Relaxed structures from a DFT study of an N dangling bond (backed by three Ga) near the interface of Si3N4 on the polar faces of GaN

They can include metastable forms and reference structures, such as a clean host or a free molecule. Learned potentials proposed many of the starting structures, and made any amorphous part.

A periodic cell (Ga150H41N292Si100, net moment 1 μB), relaxed in HSE06:
583
Lattice="11.0371 11.4701 0 -11.9201 11.4701 0 -0.2932 -0.2245 23.9293" pbc="T T T"
H -4.228 10.296 0.023
H 7.257 10.337 0.011
N -1.756 12.699 0.444
N 9.723 12.704 0.443
N 0.031 6.63 0.538
N -0.397 18.096 0.536
N -2.293 4.406 0.683
N -2.732 15.863 0.685
N 0.765 3.568 0.833
N 2.167 8.857 0.836
N -0.937 9.635 0.79
N -7.172 11.088 0.776
N 4.304 11.09 0.775
N -4.924 13.433 0.817
N 6.553 13.439 0.816
N -8.079 14.184 0.836
N 3.399 14.185 0.836
N 0.323 15.036 0.833
N -5.79 16.447 0.758
N 5.693 16.452 0.761
N 1.73 20.328 0.836
N -1.371 21.116 0.777
N 3.058 5.777 0.883
N -3.17 7.358 0.929
N -6.21 8.079 0.901
N 5.262 8.076 0.878
N -10.229 11.907 0.859
N 1.246 11.902 0.86
N 2.621 17.246 0.884
N -4.058 10.401 1.011
N 7.422 10.415 1.001
N -3.585 18.807 1.041
Ga -2.244 10.97 1.32
Ga 9.237 10.973 1.315
Ga -3.177 13.961 1.254
Ga 8.3 13.97 1.252
Ga -1.759 19.317 1.314
Ga 0.406 1.683 1.359
Ga -0.525 4.876 1.413
Ga 4.756 6.261 1.413
Ga 1.782 7.03 1.366
Ga -1.341 7.839 1.352
Ga 0.843 10.182 1.395
Ga -5.388 11.738 1.45
Ga 6.087 11.745 1.449
Ga -0.036 13.151 1.361
Ga -6.229 14.639 1.408
Ga 5.251 14.646 1.409
Ga -0.966 16.344 1.414
Ga 4.317 17.731 1.418
Ga 1.349 18.5 1.367
Ga 0.407 21.657 1.391
Ga 2.584 4.083 1.465
Ga -3.63 5.562 1.457
Ga 7.002 8.62 1.504
Ga -7.557 9.339 1.495
Ga 3.919 9.338 1.488
Ga -8.54 12.373 1.454
Ga 2.936 12.373 1.454
Ga 2.143 15.553 1.466
Ga -4.077 17 1.456
Ga -4.476 8.614 1.564
N 0.356 1.743 3.337
N -0.51 4.833 3.335
N -1.371 7.845 3.314
N -2.257 10.937 3.3
N 9.223 10.939 3.294
N -0.086 13.212 3.338
N -3.12 13.972 3.271
N 8.358 13.976 3.27
N -0.951 16.302 3.335
N -1.807 19.319 3.297
N 2.571 4 3.408
N -3.602 5.549 3.378
N 4.818 6.316 3.382
N 1.692 7.09 3.352
N 7.003 8.613 3.43
N -7.566 9.364 3.414
N 3.911 9.363 3.408
N 0.816 10.122 3.367
N -5.385 11.664 3.403
N 6.092 11.666 3.4
N -8.442 12.417 3.405
N 3.036 12.418 3.405
N -6.266 14.729 3.368
N 5.213 14.732 3.37
N 2.129 15.47 3.408
N -4.045 17.01 3.381
N 4.377 17.787 3.388
N 1.253 18.56 3.352
N 0.376 21.594 3.363
N -4.474 8.612 3.467
Ga 0.803 3.51 3.997
Ga -2.266 4.268 3.981
Ga 3.026 5.806 3.978
Ga -0.051 6.6 4.017
Ga -3.125 7.333 4.019
Ga 5.236 8.084 4.046
Ga 2.125 8.861 4.021
Ga -0.947 9.645 3.978
Ga -4.021 10.427 4.01
Ga 7.457 10.423 3.995
Ga -10.236 11.922 3.984
Ga 1.242 11.922 3.985
Ga -1.826 12.705 3.994
Ga 9.651 12.707 3.991
Ga -4.906 13.465 3.956
Ga 6.572 13.466 3.955
Ga -8.018 14.203 4.028
Ga 3.461 14.204 4.029
Ga 0.363 14.979 3.998
Ga -2.704 15.733 3.983
Ga -5.82 16.497 4.021
Ga 5.663 16.5 4.022
Ga 2.585 17.276 3.98
Ga -0.492 18.071 4.011
Ga -3.568 18.807 3.994
Ga 1.682 20.332 4.022
Ga -1.388 21.117 3.971
Ga -6.248 8.083 4.06
Ga -7.133 11.157 4.058
Ga 4.345 11.156 4.054
N -2.262 4.274 5.933
N 3.023 5.804 5.944
N -0.949 9.645 5.938
N 7.455 10.41 5.95
N -4.911 13.456 5.929
N 6.567 13.456 5.928
N -2.703 15.743 5.933
N 2.581 17.274 5.947
N -3.576 18.813 5.943
N -1.391 21.115 5.932
N -1.385 1.222 5.955
N 0.81 3.51 5.953
N -5.362 5.031 5.963
N -0.065 6.581 5.963
N -3.134 7.342 5.96
N -6.25 8.094 5.994
N 5.231 8.094 5.982
N -9.347 8.873 5.97
N 2.133 8.873 5.969
N -4.023 10.412 5.961
N -7.134 11.158 6.001
N 4.345 11.157 5.997
N -10.231 11.926 5.959
N 1.248 11.926 5.96
N -1.826 12.692 5.957
N -8.017 14.211 5.978
N 3.462 14.211 5.979
N 0.368 14.98 5.954
N -5.804 16.501 5.961
N -0.507 18.051 5.959
Ga 0.381 1.73 6.621
Ga -2.715 2.491 6.584
Ga 2.578 4.023 6.597
Ga -0.498 4.787 6.591
Ga -3.593 5.551 6.565
Ga 4.785 6.3 6.595
Ga 1.714 7.083 6.592
Ga -1.374 7.876 6.602
Ga -4.473 8.623 6.579
Ga 7.007 8.622 6.571
Ga -7.583 9.369 6.613
Ga 3.898 9.368 6.609
Ga -10.67 10.149 6.617
Ga 0.811 10.15 6.618
Ga -2.262 10.91 6.612
Ga 9.216 10.909 6.605
Ga -5.359 11.678 6.599
Ga 6.121 11.676 6.594
Ga -8.473 12.434 6.621
Ga 3.006 12.433 6.62
Ga -0.06 13.2 6.622
Ga -3.157 13.961 6.585
Ga -6.245 14.712 6.591
Ga 5.233 14.711 6.591
Ga 2.137 15.493 6.599
Ga -0.939 16.258 6.59
Ga -4.034 17.024 6.558
Ga 4.343 17.768 6.6
Ga 1.271 18.553 6.592
Ga -1.818 19.346 6.595
N -2.72 2.496 8.537
N -0.487 4.789 8.543
N -3.598 5.563 8.502
N -6.69 6.287 8.547
N 4.789 6.288 8.543
N 1.717 7.086 8.535
N -4.482 8.626 8.523
N 6.998 8.625 8.516
N 3.894 9.354 8.549
N -3.161 13.966 8.538
N -6.252 14.706 8.543
N 5.226 14.705 8.543
N -0.928 16.26 8.542
N -4.039 17.035 8.497
N 1.275 18.556 8.535
N -1.812 19.372 8.547
N 0.389 1.727 8.594
N 2.578 4.018 8.556
N -1.37 7.902 8.552
N -7.586 9.355 8.553
N -10.663 10.146 8.589
N 0.817 10.146 8.59
N -2.264 10.908 8.573
N 9.214 10.907 8.568
N -5.371 11.663 8.561
N 6.108 11.662 8.557
N -8.474 12.435 8.576
N 3.006 12.434 8.576
N -0.052 13.197 8.595
N 2.136 15.488 8.557
Ga -2.273 4.299 9.128
Ga -0.053 6.599 9.139
Ga -3.144 7.352 9.122
Ga -6.244 8.08 9.142
Ga 5.236 8.08 9.139
Ga -2.715 15.77 9.127
Ga -0.496 18.07 9.139
Ga -3.586 18.823 9.12
Ga -1.392 1.226 9.191
Ga 0.834 3.513 9.238
Ga -5.35 5.015 9.158
Ga 3.015 5.799 9.198
Ga -9.346 8.857 9.22
Ga 2.135 8.857 9.219
Ga -4.035 10.396 9.19
Ga 7.443 10.395 9.187
Ga -7.159 11.139 9.177
Ga 4.321 11.139 9.175
Ga -1.833 12.697 9.194
Ga -4.927 13.448 9.188
Ga 6.552 13.447 9.187
Ga -8.022 14.219 9.214
Ga 3.456 14.219 9.215
Ga 0.393 14.984 9.239
Ga -5.791 16.487 9.155
Ga 2.572 17.269 9.2
Ga -0.932 9.677 9.284
Ga -10.214 11.91 9.279
Ga 1.266 11.91 9.279
Ga -1.375 21.146 9.281
N -3.134 7.373 11.037
N -3.576 18.844 11.036
N -1.415 1.24 11.132
N -2.279 4.337 11.053
N -5.336 4.98 11.109
N 3.007 5.801 11.145
N -0.059 6.632 11.059
N -6.232 8.042 11.079
N 5.248 8.042 11.077
N -7.198 11.088 11.113
N 4.282 11.088 11.112
N -1.856 12.711 11.134
N -2.721 15.808 11.052
N -5.777 16.451 11.107
N 2.564 17.271 11.146
N -0.502 18.103 11.059
N 0.83 3.527 11.234
N -9.334 8.83 11.179
N 2.146 8.83 11.178
N -4.049 10.391 11.161
N 7.429 10.391 11.158
N -4.927 13.43 11.156
N 6.552 13.429 11.155
N -8.023 14.225 11.169
N 3.455 14.225 11.171
N 0.388 14.998 11.236
N -0.925 9.739 11.318
N -10.203 11.893 11.258
N 1.276 11.894 11.259
N -1.367 21.208 11.316
Ga -2.704 2.561 11.697
Ga -0.517 4.864 11.652
Ga -3.606 5.619 11.716
Ga -6.68 6.246 11.708
Ga 4.799 6.247 11.707
Ga -1.388 7.893 11.733
Ga -4.48 8.582 11.706
Ga 6.999 8.582 11.706
Ga -7.548 9.276 11.748
Ga 3.932 9.276 11.747
Ga -5.443 11.625 11.718
Ga 6.036 11.624 11.718
Ga -3.146 14.032 11.698
Ga -0.959 16.335 11.654
Ga -4.048 17.09 11.716
Ga -1.83 19.363 11.735
Ga 0.354 1.71 11.843
Ga 1.675 7.05 11.816
Ga -0.087 13.181 11.844
Ga -6.254 14.684 11.773
Ga 5.225 14.684 11.774
Ga 1.231 18.52 11.819
Ga 2.606 4.051 11.921
Ga -2.35 10.999 11.862
Ga 9.128 10.998 11.861
Ga -8.43 12.429 11.858
Ga 3.049 12.429 11.858
Ga 2.163 15.521 11.923
Ga -10.55 10.102 12.006
Ga 0.929 10.102 12.006
H 0.215 1.518 13.387
H -8.179 12.58 13.442
H 3.301 12.577 13.443
H -0.226 12.991 13.389
N -2.53 2.945 13.55
N -0.681 5.193 13.586
N -3.393 5.766 13.631
N -6.463 6.087 13.604
N 5.017 6.089 13.604
N -1.487 7.808 13.63
N -4.498 8.267 13.595
N 6.981 8.27 13.597
N -5.812 11.479 13.552
N 5.668 11.477 13.553
N -2.974 14.418 13.55
N -1.124 16.664 13.589
N -3.835 17.238 13.632
N -1.929 19.28 13.633
N 1.396 7.128 13.739
N -7.424 8.669 13.743
N 4.056 8.669 13.742
N 0.952 18.597 13.743
N 2.949 4.273 13.8
N 2.505 15.743 13.803
N -2.895 11.468 13.94
N 8.585 11.465 13.94
N -6.345 14.594 13.872
N 5.133 14.593 13.874
H -0.015 4.529 14.008
N -9.916 9.809 13.963
N 1.565 9.811 13.96
H -0.458 16.002 14.012
Si -2.321 4.566 14.078
H -7.216 9.601 14.127
H 4.264 9.603 14.126
H -5.376 14.847 14.091
H 6.102 14.849 14.093
Si -2.765 16.038 14.08
Si -3.081 7.406 14.151
Si -5.986 7.597 14.194
Si 5.493 7.598 14.196
Si -3.522 18.878 14.155
Si -0.222 6.83 14.264
Si -0.666 18.301 14.27
Si -7.369 16.108 14.36
Si 4.108 16.108 14.362
H 0.457 2.65 14.465
Si 2.38 8.334 14.482
H -2.156 10.973 14.489
H 9.323 10.969 14.488
H 0.012 14.125 14.468
Si 1.938 19.803 14.483
Si -4.518 11.179 14.624
Si 6.962 11.176 14.625
Si -6.312 12.803 14.586
Si 5.169 12.803 14.586
Si -3.079 13.184 14.715
Si 8.401 13.182 14.714
N 0.557 3.394 15.158
N 0.113 14.867 15.163
Si 2.178 3.907 15.272
Si -10.584 10.589 15.26
Si 0.899 10.594 15.255
N -4.659 12.843 15.288
N 6.822 12.841 15.288
Si 1.734 15.379 15.276
N -10.398 12.266 15.513
N 1.084 12.271 15.51
N -2.269 4.318 15.744
N -0.803 10.646 15.678
N -2.714 15.791 15.746
N -1.247 22.11 15.686
N -8.553 14.207 15.847
N -1.372 1.832 15.909
N -5.787 7.643 15.905
N 5.692 7.643 15.907
N -3.013 7.85 15.857
N -4.89 10.17 15.926
N 6.59 10.169 15.93
N -7.26 11.933 15.904
N 4.22 11.935 15.905
N -1.815 13.305 15.91
N 2.925 14.21 15.85
N -3.455 19.318 15.863
N -0.393 6.78 16.013
N -0.838 18.251 16.02
N -7.22 16.296 16.091
N 4.257 16.298 16.092
Si -0.86 3.455 16.172
N -8.674 8.037 16.172
N 2.804 8.038 16.171
Si -1.306 14.928 16.177
Si -0.097 0.797 16.287
Si -0.536 12.273 16.282
Si -8.898 12.645 16.28
Si 2.583 12.647 16.281
H -2.431 5.105 16.357
N 1.948 5.25 16.404
Si -4.443 8.583 16.437
Si 7.035 8.582 16.444
H -2.882 16.575 16.36
N 1.502 16.721 16.411
Si -1.674 7.577 16.897
Si -7.102 7.925 16.9
Si 4.375 7.925 16.901
N -10.193 10.019 16.899
N 1.289 10.024 16.895
Si -6.206 10.862 16.918
Si 5.273 10.863 16.919
Si -2.12 19.047 16.908
Si -7.39 14.805 16.984
Si 4.09 14.807 16.986
H -5.511 13.514 17.066
H 5.97 13.516 17.066
Si 3.442 5.39 17.206
Si 0.491 5.747 17.154
Si 2.999 16.861 17.207
Si 0.045 17.218 17.162
Si -0.363 10.195 17.298
Si -0.806 21.661 17.307
N -7.233 9.574 17.522
N 4.245 9.575 17.522
N -0.41 4.21 17.613
Si -8.967 9.158 17.6
Si 2.511 9.161 17.597
N -0.857 15.683 17.619
N -6.236 13.818 17.719
N 5.244 13.82 17.719
H -4.667 6.048 17.845
N -1.177 8.91 17.935
N -9.33 12.822 17.926
N 2.151 12.824 17.926
H -5.116 17.529 17.875
N -1.62 20.378 17.948
N -0.142 0.309 18.008
N -0.584 11.782 18.003
N -2.077 6.428 18.091
N 4.061 6.695 18.102
N -2.525 17.903 18.107
N 3.62 18.166 18.102
N 3.498 3.999 18.205
N -4.395 8.765 18.151
N 7.084 8.764 18.158
N -5.077 11.586 18.174
N 6.403 11.586 18.176
N 3.058 15.471 18.207
H -9.875 12.081 18.338
H 1.611 12.08 18.34
N 0.603 6.745 18.585
N 0.155 18.215 18.596
H -3.179 13.612 18.68
H 8.299 13.611 18.686
Si -3.547 5.989 18.799
Si -3.991 17.467 18.824
Si -4.111 10.358 18.876
Si 7.368 10.358 18.881
Si -9.244 14.194 18.94
Si 2.235 14.195 18.941
N -1.825 2.206 19.122
Si -1.414 3.888 19.051
N -2.268 13.678 19.122
Si -1.86 15.361 19.056
Si -6.021 12.743 19.152
Si 5.46 12.744 19.152
N -3.121 4.424 19.341
N -9.367 8.842 19.334
N 2.111 8.843 19.331
Si -1.111 0.681 19.424
Si -0.909 6.511 19.375
Si -1.553 12.153 19.419
N -3.564 15.897 19.35
Si -1.358 17.987 19.394
N -2.5 10.671 19.495
N 8.977 10.671 19.502
Si -1.37 9.295 19.635
Si -1.817 20.762 19.65
Si -4.975 8.122 19.716
Si 6.506 8.122 19.727
Si 4.277 6.275 19.823
Si 3.836 17.744 19.823
Si 1.604 7.263 19.934
Si 1.162 18.732 19.937
N 1.306 3.028 19.969
N -6.941 11.396 19.953
N 4.538 11.399 19.953
N 0.863 14.498 19.968
N -0.544 4.976 20.076
N -8.099 13.754 20.117
N 3.379 13.758 20.12
N -0.99 16.446 20.085
N -3.979 6.857 20.248
N -6.492 16.37 20.179
N 4.987 16.371 20.178
N 2.565 5.859 20.269
N -1.582 7.772 20.316
N -6.581 7.922 20.269
N 4.895 7.924 20.27
N -4.836 9.75 20.315
N 6.643 9.752 20.321
N 2.124 17.328 20.269
N -4.423 18.332 20.277
N -2.035 19.243 20.342
Si -4.366 4.043 20.438
N -5.522 13.945 20.363
N 5.959 13.948 20.363
Si -4.809 15.509 20.443
N -9.779 11.786 20.505
N 1.7 11.787 20.502
Si 1.129 4.656 20.612
N -0.025 9.888 20.582
Si -9.758 10.059 20.575
Si 1.72 10.06 20.572
Si 0.686 16.125 20.612
N -0.466 21.356 20.589
Si -6.694 9.736 20.799
Si 4.784 9.739 20.801
Si -8.145 12.195 20.8
Si 3.333 12.197 20.8
Si -7.023 14.83 20.756
Si 4.457 14.831 20.757
N -0.485 0.933 21.14
Si 1.134 1.598 21.053
H -0.382 10.7 21.098
N -0.927 12.402 21.137
Si 0.693 13.068 21.052
H -0.821 22.168 21.106
Si -2.785 7.37 21.468
N 0.696 7.36 21.546
H 0.15 8.219 21.495
Si -3.237 18.846 21.516
N 0.256 18.827 21.548
H -0.29 19.686 21.5
N -8.335 9.884 21.667
N 3.141 9.886 21.666
Si -4.214 10.089 21.913
Si 7.263 10.102 21.919
N 7.926 11.761 22.147
N -4.113 4.299 22.174
N -3.546 11.745 22.152
N -4.555 15.764 22.178
N 0.776 4.828 22.32
N -3.278 8.739 22.321
N 8.208 8.766 22.347
N 0.337 16.294 22.321
N -1.932 6.024 22.36
N -5.945 10.144 22.398
N 5.53 10.151 22.399
N -7.402 15.097 22.413
N 4.078 15.099 22.414
N -2.373 17.493 22.381
Si -1.67 1.259 22.505
N 1.678 2.3 22.537
N -1.354 3.032 22.524
H -4.349 12.288 22.485
H 7.121 12.313 22.46
N -7.845 12.404 22.475
N 3.632 12.406 22.474
Si -2.109 12.723 22.504
N 1.236 13.767 22.537
N -1.795 14.498 22.524
H -5.988 6.114 22.563
H 5.488 6.112 22.561
Si -0.167 6.232 22.641
Si -0.603 17.698 22.643
Si -2.507 4.394 22.837
Si -2.95 15.861 22.842
Si -6.133 16.187 22.936
Si 5.347 16.187 22.94
Si 0.382 3.351 23.041
Si -7.422 10.824 22.954
Si 4.053 10.827 22.955
Si -8.492 13.871 23.044
Si 2.987 13.873 23.045
Si -0.06 14.818 23.041
H 1.927 8.634 23.745
H -1.3 9.395 23.701
H 1.494 20.105 23.746
H -1.738 20.885 23.687
H -3.514 7.292 23.85
H -6.462 7.907 23.813
H 4.992 7.896 23.79
